Relaxed structures: amorphous SiO2/HfO2 with an oxide layer of 75% V and 25% Ag

Each slab has the added oxide between SiO2 below and HfO2 above. Learned potentials melted, quenched and relaxed it. DFT then relaxed only its middle, for up to 12 steps.

A slab (Ag2Hf24O112Si24V6), relaxed in r2SCAN:
168
Lattice="10.5 0 0 0 10.5 0 0 0 30" pbc="T T F"
O 4.412 6.795 5.398
O 7.144 5.593 5.499
O 6.762 8.245 5.538
O 9.366 8.758 5.546
O 7.743 0.365 5.732
O 1.712 7.989 5.728
O 1.966 5.513 5.934
Si 6.051 6.814 5.913
O 9.973 4.476 5.981
Si 2.872 6.86 6.119
Si 7.913 9.271 6.127
O 7.751 3.126 6.277
Si 8.308 4.665 6.303
O 5.55 1.588 6.408
Si 0.274 8.526 6.366
Si 7.18 1.645 6.607
Si 0.908 4.649 6.84
O 0.64 10.018 6.857
O 3.124 0.401 6.959
O 1.903 3.441 7.363
Si 4.538 0.977 7.526
O 5.881 6.712 7.525
O 9.627 2.69 7.616
O 10.245 7.582 7.566
O 8.402 5.485 7.7
O 3.268 7.054 7.696
Si 1.796 0.036 7.828
O 7.734 9.245 7.775
O 4.245 4.676 7.901
O 7.498 1.3 8.185
O 0.429 5.288 8.272
Si 4.544 6.226 8.283
Si 3.195 3.532 8.375
Si 9.655 6.299 8.351
O 5.365 10.351 8.376
O 4.045 2.17 8.484
O 1.057 1.199 8.723
Si 0.052 2.397 8.747
Si 6.973 10.341 8.734
O 2.264 9.379 8.874
O 4.816 5.978 9.84
O 9.139 6.894 9.819
O 2.633 3.791 9.87
O 4.672 8.441 10.095
O 0.07 3.121 10.163
Si 3.158 9.123 10.249
O 7.273 10.281 10.272
Si 1.385 3.783 10.859
Si 5.204 7.109 10.901
O 3.569 0.024 11.044
O 6.819 6.983 11.168
Si 8.424 7.271 11.25
O 1.029 5.298 11.273
O 2.378 8.161 11.286
O 8.386 8.794 11.939
Si 7.356 10.085 11.851
O 1.622 2.87 12.181
O 4.348 6.881 12.232
O 9.339 6.445 12.356
O 5.84 9.927 12.434
O 7.994 0.925 12.543
Si 4.237 10.35 12.525
Si 0.357 5.875 12.623
Si 2.989 7.653 12.852
O 1.341 7.044 13.193
O 3.415 9.213 13.311
O 4.046 1.216 13.42
Si 0.836 3.012 13.59
O 0.221 4.534 13.593
O 10.115 1.927 13.772
Si 8.646 1.251 14.003
Ag 10.432 8.537 14.245
O 3.46 7.091 14.421
O 8.651 10.218 14.648
O 1.938 2.738 14.752
V 3.378 1.687 14.984
O 7.847 2.206 15.077
O 6.096 0.234 15.227
Ag 8.899 4.096 15.465
V 7.264 9.678 15.729
O 2.905 0.395 15.78
O 10.065 5.812 15.848
O 6.334 8.251 15.823
O 4.66 2.411 15.944
O 5.238 5.281 16.03
Hf 4.46 7.155 15.983
O 9.418 8.383 16.269
Hf 6.405 1.853 16.654
V 9.559 6.881 16.987
O 2.902 7.08 17.146
O 7.55 0.113 17.195
O 7.044 3.661 17.448
O 7.943 6.475 17.475
V 5.799 5.043 17.618
O 5.502 6.704 18.123
O 0.12 6.759 18.498
O 5.857 1.451 18.643
O 4.614 4.345 18.581
O 9.423 4.507 18.589
Hf 2.113 7.402 18.862
O 3.314 9.1 18.935
O 3.237 2.024 19.032
O 1.838 4.887 18.981
O 8.548 8.885 18.996
O 0.868 9.161 18.988
O 0.858 1.977 19.139
O 8.408 2.013 19.108
O 6.056 9.002 19.142
V 8.086 3.792 19.241
Hf 7.273 7.326 19.205
Hf 7.376 0.094 19.328
Hf 2.156 0.236 19.424
O 6.903 5.188 19.446
V 2.15 3.409 19.671
Hf 10.269 5.523 20.34
O 3.608 6.908 20.25
Hf 4.829 1.882 20.421
Hf 10.002 8.804 20.414
Hf 4.971 5.324 20.492
O 8.855 6.92 20.543
Hf 4.608 8.814 20.482
Hf 9.937 1.843 20.557
O 8.906 0.105 20.715
O 3.61 0.177 20.816
O 3.423 3.723 20.816
O 8.803 3.789 20.833
O 0.82 3.638 20.95
O 0.936 7.133 20.901
O 0.874 0.191 20.997
O 6.151 0.282 20.974
O 5.978 3.502 20.972
O 6.039 7.121 20.955
O 4.949 1.883 22.625
O 10.203 1.882 22.601
O 4.948 5.382 22.624
O 10.201 5.381 22.601
O 4.947 8.882 22.625
O 10.201 8.881 22.601
O 2.231 1.875 22.81
O 7.475 1.884 22.808
O 2.229 5.377 22.808
O 7.475 5.382 22.809
O 2.23 8.878 22.81
O 7.473 8.883 22.811
Hf 1.116 0.127 23.089
Hf 6.36 0.133 23.106
Hf 1.116 3.626 23.086
Hf 6.36 3.632 23.107
Hf 1.115 7.128 23.086
Hf 6.36 7.131 23.106
Hf 3.696 1.876 24.208
Hf 8.953 1.881 24.189
Hf 3.695 5.376 24.206
Hf 8.953 5.38 24.188
Hf 3.696 8.876 24.208
Hf 8.952 8.881 24.189
O 2.547 0.126 24.629
O 4.991 0.13 24.581
O 7.804 0.134 24.623
O 10.243 0.131 24.556
O 2.548 3.626 24.624
O 4.991 3.63 24.582
O 7.806 3.633 24.625
O 10.246 3.628 24.557
O 2.548 7.126 24.624
O 4.991 7.128 24.581
O 7.806 7.131 24.623
O 10.245 7.132 24.555

A slab (Ag2Hf24O112Si24V6), relaxed in r2SCAN:
168
Lattice="10.5 0 0 0 10.5 0 0 0 30" pbc="T T F"
O 4.008 6.889 5.463
O 0.987 2.714 5.601
O 1.86 5.415 5.589
O 1.375 8.033 5.646
O 0.278 0.039 5.793
O 5.607 4.732 5.833
O 6.736 7.254 5.847
O 9.162 8.438 6.001
Si 2.464 6.873 6.059
O 5.872 1.86 6.184
Si 0.933 4.253 6.222
Si 5.41 6.345 6.157
O 9.908 4.815 6.328
Si 0.179 8.973 6.3
O 6.916 9.828 6.446
Si 1.073 1.298 6.452
Si 6.163 3.413 6.65
Si 7.649 8.38 6.638
O 2.594 0.757 6.673
O 7.766 3.491 6.669
Si 6.219 0.589 7.181
Si 8.824 4.387 7.468
O 2.664 7.051 7.679
O 1.383 4.031 7.752
O 5.21 6.527 7.755
O 4.829 0.07 7.877
O 0.377 8.959 7.898
O 0.527 1.597 7.982
Si 3.307 0.58 8.128
O 8.032 5.595 8.148
O 5.564 3.476 8.151
O 7.77 8.082 8.249
O 7.292 1.156 8.293
Si 3.836 6.4 8.606
Si 0.557 3.048 8.73
O 9.531 3.603 8.709
O 3.46 4.846 8.729
O 3.392 2.081 8.751
Si 4.21 3.451 9.014
O 2.446 10.055 9.091
Si 7.935 6.817 9.204
Si 1.079 9.312 9.306
Si 7.284 0.723 9.923
O 9.341 6.742 9.956
O 4.104 7.019 10.055
O 1.237 7.888 10.057
O 8.435 10.074 10.161
O 0.991 3.233 10.291
O 6.738 6.669 10.297
O 0.398 10.34 10.344
Ag 7.299 4.006 10.354
O 5.951 10.346 10.441
O 4.651 3.455 10.581
O 7.462 1.953 10.866
Si 0.028 7.256 10.916
Si 5.329 6.914 11.118
Si 9.62 9.972 11.246
V 0.282 4.221 11.646
O 9.205 4.2 11.604
O 0.69 5.931 11.586
O 9.879 8.438 11.812
O 5.165 5.581 12.048
O 5.264 8.286 11.961
Si 5.875 9.804 11.97
Si 4.637 4.032 12.093
O 9.507 0.454 12.526
O 3.117 4.006 12.638
O 7.322 9.597 12.675
O 5.119 0.41 12.929
O 5.517 3.099 13.082
O 0.653 3.752 13.307
Si 8.281 0.092 13.54
Si 5.784 1.648 13.779
Si 2.193 3.635 13.917
O 7.375 1.378 13.957
O 0.472 6.861 14.342
O 2.333 2.117 14.417
O 8.895 9.781 14.774
O 1.398 9.433 14.886
O 2.339 4.729 15.087
O 5.163 1.71 15.303
O 10.107 1.925 15.338
Ag 10.236 4.833 15.36
V 0.761 7.943 15.497
Hf 1.36 0.845 15.596
O 4.511 6.906 15.983
O 6.662 8.809 16.033
O 9.867 7.788 16.645
O 1.839 7.179 16.7
Hf 8.557 9.502 16.709
O 3.021 0.649 16.778
V 4.268 1.858 16.815
Hf 3.162 5.51 16.79
O 7.129 6.31 16.81
V 5.852 7.558 16.811
O 8.111 1.009 16.914
V 9.481 2.034 16.928
O 3.519 3.356 17.025
O 8.906 3.684 16.953
O 10.493 10.417 16.974
O 6.335 3.815 17.087
O 0.975 2.169 17.445
V 7.458 4.792 17.638
O 1.582 5.16 18.186
O 5.067 1.552 18.286
Hf 0.374 6.802 18.32
O 5.481 8.255 18.329
O 4.306 5.681 18.374
O 9.283 5.635 18.496
O 8.162 8.876 18.625
Hf 0.861 0.311 18.814
O 9.685 1.522 18.84
O 0.577 8.771 18.945
Hf 1.625 3.341 19.158
O 6.876 5.163 19.268
O 2.43 1.325 19.583
O 3.355 3.691 19.984
Hf 4.92 5.126 20.125
Hf 6.409 8.717 20.074
Hf 4.365 1.738 20.233
Hf 9.434 8.75 20.293
Hf 8.717 5.423 20.432
O 8.267 3.452 20.514
O 10.49 6.819 20.461
Hf 8.728 1.575 20.564
O 0.041 0.057 20.703
O 0.457 3.481 20.672
O 7.952 7.329 20.659
O 7.91 10.22 20.678
O 5.344 10.455 20.655
O 5.616 3.269 20.771
O 5.43 7.002 20.765
O 4.294 1.701 22.386
O 9.545 1.705 22.375
O 4.294 5.201 22.387
O 9.548 5.207 22.372
O 4.29 8.708 22.387
O 9.544 8.715 22.372
O 1.576 1.706 22.578
O 6.822 1.703 22.58
O 1.577 5.203 22.574
O 6.822 5.206 22.573
O 1.574 8.707 22.579
O 6.82 8.706 22.574
Hf 0.462 3.453 22.857
Hf 5.709 3.454 22.867
Hf 0.463 6.955 22.856
Hf 5.708 6.955 22.867
Hf 0.46 10.457 22.86
Hf 5.706 10.454 22.87
Hf 3.046 1.702 23.972
Hf 8.3 1.704 23.963
Hf 3.045 5.2 23.97
Hf 8.299 5.206 23.957
Hf 3.044 8.704 23.973
Hf 8.297 8.706 23.959
O 4.342 3.45 24.343
O 9.593 3.456 24.328
O 4.343 6.953 24.343
O 9.595 6.958 24.325
O 4.342 10.453 24.348
O 9.593 10.457 24.335
O 1.898 3.455 24.394
O 7.153 3.458 24.388
O 1.901 6.952 24.388
O 7.154 6.957 24.387
O 1.898 10.455 24.394
O 7.152 10.453 24.392

A slab (Ag2Hf24O112Si24V6), relaxed in r2SCAN:
168
Lattice="10.5 0 0 0 10.5 0 0 0 30" pbc="T T F"
O 7.545 0.778 5.407
O 10.329 0.141 5.523
O 1.851 8.677 5.635
O 4.796 1.503 5.751
O 2.276 0.732 5.901
O 6.737 3.185 5.919
O 2.401 5.958 5.853
Si 8.825 0.057 6.135
O 4.416 7.71 6.136
O 8.548 8.969 6.13
Si 6.364 1.635 6.164
Si 1.202 10.078 6.228
O 6.147 5.694 6.33
Si 2.773 7.508 6.288
O 2.776 3.269 6.411
Si 3.366 1.736 6.518
Si 2.027 4.667 6.82
O 0.393 4.509 6.867
Si 6.69 4.343 7.031
O 9.346 6.672 7.071
Si 5.548 6.995 7.092
Si 8.456 7.984 7.396
O 8.212 4.478 7.574
O 6.854 7.806 7.604
O 8.913 0.657 7.667
O 6.475 1.238 7.746
Si 9.656 5.201 7.682
O 0.888 9.844 7.819
O 2.497 7.604 7.888
O 3.584 1.217 8.033
O 5.593 3.934 8.173
O 2.55 5.073 8.309
O 4.798 6.534 8.452
Si 7.773 1.135 8.729
O 9.142 8.653 8.7
Si 3.217 6.475 8.798
Si 0.05 9.358 9.121
O 10.115 5.268 9.23
Si 3.954 0.857 9.554
O 8.251 2.409 9.585
Si 5.296 3.613 9.767
O 7.391 10.446 9.769
O 4.798 9.999 9.864
O 4.992 2.026 10.037
O 10.369 0.25 10.053
O 1.156 8.8 10.19
O 2.955 6.79 10.32
O 2.553 0.686 10.364
O 3.981 4.278 10.425
O 6.606 4.078 10.607
Si 0.063 4.943 10.745
Si 6.202 9.844 10.67
O 1.343 3.936 10.814
Si 1.248 10.351 10.845
Si 7.976 3.273 10.95
O 6.37 8.279 11.12
O 9.233 4.214 11.35
Si 2.807 4.043 11.545
O 0.574 6.32 11.489
Si 2.167 6.732 11.719
O 6.257 0.084 12.117
O 7.691 2.306 12.218
O 3.012 2.695 12.387
O 2.78 5.398 12.461
O 2.596 8.088 12.486
O 1.167 10.259 12.451
O 7.018 6.26 12.788
V 6.759 7.807 12.802
Si 6.639 1.371 13
O 3.58 0.167 13.176
O 8.304 8.585 13.245
Si 2.418 9.528 13.233
O 5.3 2.146 13.443
Si 3.708 1.777 13.544
O 5.623 8.114 14.172
O 7.325 0.885 14.416
O 2.127 9.136 14.741
V 8.993 8.546 14.883
O 3.096 2.114 14.971
O 10.185 7.433 15.102
O 9.83 9.876 15.458
Ag 1.004 1.894 15.888
O 7.512 3.36 15.91
V 5.941 8.011 15.941
V 7.185 1.657 16.004
O 10.201 3.667 15.986
O 7.695 8.162 16.014
Hf 1.026 8.797 16.257
Ag 3.527 3.347 16.609
O 5.528 6.57 16.731
O 5.712 1.442 16.806
O 5.366 9.28 16.801
V 8.898 3.999 16.894
O 8.372 1.062 16.995
O 1.772 7.133 17.006
O 1.653 0.04 17.072
O 8.848 5.715 17.113
O 10.027 8.098 18.095
O 9.256 3.153 18.409
O 3.532 4.598 18.408
O 6.793 4.43 18.469
Hf 5.41 0.343 18.582
Hf 2.072 6.163 18.633
V 9.188 6.726 18.629
O 7.381 7.06 18.705
O 3.638 9.787 18.703
O 7.222 9.838 18.705
Hf 5.578 5.977 18.763
O 3.822 7.07 18.8
Hf 2.076 0.663 18.9
O 0.051 5.538 18.945
O 0.038 0.1 19.037
Hf 8.647 0.888 19.132
O 3.941 1.755 19.231
O 6.727 1.729 19.435
O 1.528 2.53 19.555
O 1.719 7.642 20.011
Hf 3.432 3.496 20.105
Hf 7.232 3.522 20.162
Hf 10.439 3.735 20.155
Hf 3.732 8.5 20.217
Hf 7.186 8.523 20.229
Hf 0.122 8.919 20.193
O 9.119 7.464 20.329
O 5.54 7.343 20.421
O 9.017 2.243 20.583
O 5.288 4.503 20.556
O 1.881 4.792 20.627
O 5.394 9.905 20.587
O 8.753 4.815 20.687
O 8.775 9.973 20.703
O 1.922 10.072 20.666
O 0.098 3.593 22.312
O 3.599 3.593 22.31
O 7.102 3.595 22.308
O 0.091 8.845 22.305
O 3.6 8.843 22.305
O 7.11 8.845 22.305
O 0.098 0.872 22.499
O 3.599 0.868 22.501
O 7.101 0.872 22.496
O 0.097 6.119 22.501
O 3.598 6.118 22.502
O 7.099 6.121 22.497
Hf 1.846 5.004 22.795
Hf 5.349 5.005 22.792
Hf 8.847 5.002 22.792
Hf 1.847 10.258 22.788
Hf 5.352 10.256 22.786
Hf 8.849 10.253 22.79
Hf 0.098 2.338 23.894
Hf 3.6 2.34 23.891
Hf 7.101 2.338 23.89
Hf 0.096 7.592 23.889
Hf 3.599 7.591 23.888
Hf 7.101 7.591 23.888
O 1.849 1.192 24.316
O 5.35 1.191 24.314
O 8.849 1.188 24.317
O 1.849 3.633 24.267
O 5.351 3.633 24.263
O 8.845 3.631 24.266
O 1.847 6.444 24.317
O 5.349 6.443 24.315
O 8.846 6.439 24.317
O 1.845 8.884 24.256
O 5.351 8.883 24.256
O 8.85 8.882 24.268

A slab (Ag2Hf24O112Si24V6), relaxed in r2SCAN:
168
Lattice="10.5 0 0 0 10.5 0 0 0 30" pbc="T T F"
O 3.939 5.173 5.517
O 6.318 6.711 5.494
O 1.421 1.264 5.748
O 8.316 8.392 5.673
O 9.181 1.003 5.814
O 1.202 4.577 5.813
O 3.978 0.631 5.949
O 0.269 9.429 5.949
O 8.992 4.563 6.011
O 10.44 6.802 6.021
O 5.67 9.144 5.981
O 6.534 1.057 6.173
Si 5.37 5.598 6.186
Si 0.126 0.5 6.332
O 6.305 4.277 6.343
Si 6.825 8.054 6.256
Si 2.709 4.539 6.405
Si 9.786 8.22 6.379
Si 10.389 5.257 6.494
Si 5.329 0.082 6.623
Si 2.78 1.459 6.617
O 3.137 3.019 6.702
Si 7.97 1.132 6.896
Si 7.769 4.099 7.001
O 8.038 2.604 7.531
O 4.993 6.322 7.587
O 2.613 5.385 7.789
O 0.086 0.824 7.944
O 7.034 8.044 7.885
O 9.595 8.329 7.995
O 8.042 10.459 8.008
O 2.591 0.856 8.118
O 10.423 5.112 8.128
O 5.168 0.045 8.246
O 7.86 4.992 8.351
Si 3.793 6.082 8.63
Si 8.206 8.943 8.573
Si 1.27 0.757 9.045
Si 9.235 4.966 9.22
O 3.271 7.408 9.372
O 4.447 5.061 9.694
O 1.18 9.802 9.767
Si 5.092 0.233 9.864
O 1.212 1.862 10.21
O 9.426 3.693 10.179
O 9.256 6.281 10.167
O 8.188 8.725 10.165
O 4.168 1.514 10.357
O 6.541 0.529 10.525
O 4.601 9.328 10.539
Si 3.703 8.014 10.824
Si 8.976 7.6 11.036
Si 4.885 5.249 11.23
Si 1.058 9.284 11.305
O 6.482 5.185 11.495
O 4.426 6.781 11.634
O 10.336 8.272 11.564
Si 9.168 3.306 11.732
O 2.416 8.497 11.663
Si 1.204 1.672 11.833
Si 4.142 2.304 11.815
O 7.923 2.313 11.81
O 4.23 3.93 11.907
Si 6.862 1.1 12.031
O 0.843 0.127 12.198
O 8.065 7.132 12.318
O 2.663 2.004 12.446
O 0.024 2.65 12.367
O 5.432 1.704 12.593
O 8.818 4.625 12.598
Si 7.531 5.604 12.661
O 7.519 0.074 13.045
Ag 6.947 8.652 13.865
O 2.541 6.86 14.003
O 6.849 5.608 14.11
Ag 9.216 0.917 14.184
O 0.614 1.089 15.308
O 3.994 1.802 15.279
O 0.913 8.498 15.333
V 1.871 7.113 15.405
O 5.042 9.674 15.604
O 6.59 1.6 15.746
O 0.672 5.798 15.718
O 8.752 4.37 15.804
O 8.792 9.725 15.911
Hf 7.141 5.541 16.089
O 5.675 7.054 16.058
V 5.179 1.02 16.177
Hf 2.151 2.066 16.269
O 8.328 7.065 16.33
O 3.213 7.584 16.595
Hf 0.447 10.077 16.623
O 2.51 0.119 16.747
O 3.073 3.759 16.73
V 10.187 4.735 16.67
V 4.884 8.382 16.673
O 0.466 3.308 16.828
V 8.252 8.645 17.058
O 6.613 8.917 17.64
O 4.931 1.249 17.954
O 6.818 4.907 18.038
O 0.054 0.858 18.063
O 9.544 8.762 18.13
O 9.44 5.073 18.263
O 1.577 5.691 18.294
O 1.607 8.946 18.37
O 4.32 8.862 18.399
O 2.319 1.999 18.486
O 7.662 2.293 18.478
O 4.166 5.68 18.468
Hf 2.872 4.025 18.654
Hf 2.962 0.101 18.763
Hf 2.831 7.251 18.82
V 7.983 3.782 19.047
Hf 0.444 1.746 19.831
Hf 5.597 5.552 19.849
O 6.744 7.159 19.817
Hf 5.834 1.729 19.871
Hf 0.24 5.582 19.896
Hf 5.837 8.888 19.925
Hf 0.154 8.971 19.939
O 6.848 0.095 20.016
O 1.285 3.752 19.966
O 4.291 3.6 20.136
O 9.332 3.606 20.246
O 1.63 0.154 20.258
O 4.335 0.249 20.299
O 6.781 3.764 20.294
O 1.502 7.229 20.282
O 9.598 0.179 20.403
O 9.52 7.207 20.36
O 4.239 7.258 20.384
O 0.154 1.923 21.986
O 5.404 1.923 21.988
O 0.154 5.432 21.984
O 5.404 5.428 21.988
O 0.156 8.93 21.985
O 5.405 8.929 21.988
O 2.877 1.933 22.181
O 8.126 1.934 22.181
O 2.877 5.432 22.182
O 8.126 5.433 22.18
O 2.877 8.931 22.181
O 8.128 8.931 22.181
Hf 3.993 0.182 22.471
Hf 9.243 0.182 22.469
Hf 3.991 3.683 22.474
Hf 9.24 3.684 22.471
Hf 3.992 7.183 22.471
Hf 9.242 7.182 22.469
Hf 1.406 1.929 23.57
Hf 6.657 1.93 23.572
Hf 1.406 5.431 23.57
Hf 6.657 5.431 23.572
Hf 1.406 8.931 23.57
Hf 6.658 8.93 23.571
O 0.113 0.182 23.942
O 5.364 0.183 23.944
O 0.114 3.683 23.94
O 5.364 3.681 23.945
O 0.113 7.184 23.942
O 5.364 7.185 23.944
O 2.554 0.181 23.994
O 7.805 0.181 23.994
O 2.554 3.681 23.998
O 7.805 3.683 23.997
O 2.554 7.181 23.995
O 7.806 7.18 23.996

A slab (Ag2Hf24O112Si24V6), relaxed in r2SCAN:
168
Lattice="10.5 0 0 0 10.5 0 0 0 30" pbc="T T F"
O 1.486 5.811 5.306
O 1.448 0.438 5.599
O 2.027 2.975 5.562
O 0.643 8.482 5.662
O 9.312 0.175 5.98
O 3.98 1.221 5.977
Si 1.259 4.335 6.019
O 6.756 0.891 6.143
O 10.128 4.132 6.059
Si 1.515 7.2 6.215
O 5.111 9.277 6.223
Si 0.287 9.986 6.221
Si 2.407 1.551 6.295
O 3.102 7.544 6.428
Si 5.26 0.381 6.548
Si 8.188 0.898 6.955
Si 4.492 8.036 7.106
O 7.865 5.227 7.235
O 8.543 2.497 7.281
Si 9.067 4.085 7.314
O 5.612 6.841 7.302
O 1.867 4.511 7.522
O 0.76 6.857 7.621
O 0.387 9.993 7.845
O 2.063 1.444 7.926
O 5.217 0.581 8.148
Si 6.961 6.324 8.101
O 8.077 10.421 8.3
Si 0.943 5.465 8.442
O 7.754 7.709 8.534
O 10.018 4.666 8.565
O 4.125 8.691 8.563
Si 0.948 0.635 8.846
O 10.38 1.788 9.222
Si 7.717 9.192 9.283
Si 4.861 9.972 9.256
O 6.609 5.323 9.365
O 6.204 9.31 9.848
O 1.575 5.821 9.876
O 8.357 3.322 10.079
O 1.301 10.299 10.189
O 4.082 0.254 10.392
Si 9.72 2.559 10.486
Si 7.287 4.462 10.618
O 4.164 6.359 10.594
O 8.546 9.536 10.648
Si 2.673 6.63 10.725
O 2.655 2.402 11.05
O 0.303 3.606 11.117
Ag 6.218 7.133 11.257
O 2.088 8.012 11.269
O 6.224 3.539 11.478
O 7.966 5.595 11.506
Si 3.489 1.099 11.626
O 9.448 1.393 11.585
Si 1.535 9.516 11.609
O 6.91 0.999 11.731
Si 8.332 0.225 11.775
Si 1.699 3.411 11.885
O 2.36 4.913 12.31
O 2.571 0 12.396
Si 6.139 2.244 12.467
O 4.599 1.739 12.594
O 0.277 9.275 12.58
O 4.976 8.191 12.901
O 8.437 10.073 13.249
O 1.421 2.639 13.266
Ag 8.304 5.004 13.469
O 4.756 5.311 13.614
Si 3.157 5.291 13.751
O 6.673 2.555 13.984
V 5.351 7.04 13.978
O 7.069 6.998 14.077
O 2.896 6.841 14.185
V 9.876 9.531 14.152
Si 1.765 2.869 14.814
O 10.376 0.393 14.943
O 2.568 4.286 14.879
O 0.984 8.469 14.97
O 9.019 8.528 15.231
O 2.602 1.673 15.448
O 0.287 3.002 15.539
O 8.455 4.609 15.49
V 2.389 7.937 15.543
O 5.231 7.656 15.613
V 6.68 1.933 15.724
O 5.516 0.847 15.846
Hf 7.222 7.868 15.98
O 8.195 1.211 16.057
O 3.21 9.31 16.149
V 9.75 4.236 16.411
Hf 10.106 1.251 16.903
O 2.11 6.866 16.885
Hf 2.673 0.55 17.05
O 0.048 5.562 16.999
O 7.083 9.424 17.228
O 6.515 2.853 17.267
O 7.436 6.509 17.34
O 0.906 10.316 17.329
O 1.363 2.227 17.721
O 9.289 3.159 17.709
V 1.226 6.551 18.412
O 9.113 0.974 18.775
O 3.509 1.265 18.834
O 10.358 7.451 18.764
Si 6.717 9.411 18.771
Hf 7.537 2.439 18.894
O 3.645 4.384 18.896
O 5.325 8.624 19.051
Hf 2.232 3.066 19.238
Hf 7.507 6.355 19.243
O 2.396 7.424 19.315
O 6.463 0.422 19.423
O 8.1 4.451 19.393
O 0.954 4.992 19.395
O 7.865 8.388 19.473
O 5.766 6.212 20.114
O 5.913 2.821 20.171
Hf 4.698 1.068 20.426
Hf 4.106 7.86 20.395
O 0.618 9.737 20.393
O 0.677 2.682 20.507
Hf 9.81 4.311 20.52
Hf 4.716 4.508 20.501
Hf 9.731 8.363 20.541
Hf 10.083 0.912 20.554
O 8.991 6.302 20.898
O 8.691 2.611 20.966
O 3.457 2.728 21.001
O 3.743 9.769 20.995
O 3.449 6.082 21.131
O 8.684 9.954 21.123
O 9.912 1.001 22.647
O 4.665 0.992 22.659
O 4.669 4.494 22.656
O 9.914 4.499 22.65
O 4.67 7.986 22.662
O 9.917 7.995 22.651
O 2.139 0.987 22.843
O 2.139 4.486 22.845
O 2.143 7.985 22.85
O 7.385 1.002 22.851
O 7.387 4.504 22.855
O 7.387 7.998 22.854
Hf 3.255 2.738 23.136
Hf 8.501 2.751 23.135
Hf 3.257 6.235 23.14
Hf 8.502 6.25 23.14
Hf 3.255 9.738 23.141
Hf 8.5 9.751 23.134
Hf 0.665 0.989 24.231
Hf 5.917 0.997 24.244
Hf 0.666 4.487 24.234
Hf 5.916 4.497 24.246
Hf 0.667 7.987 24.235
Hf 5.918 7.994 24.248
O 4.622 2.746 24.613
O 9.873 2.747 24.607
O 4.619 6.238 24.621
O 9.871 6.245 24.613
O 4.619 9.744 24.62
O 9.87 9.75 24.605
O 1.814 2.735 24.657
O 7.065 2.748 24.666
O 1.812 6.234 24.658
O 7.064 6.25 24.672
O 1.81 9.737 24.658
O 7.062 9.748 24.663
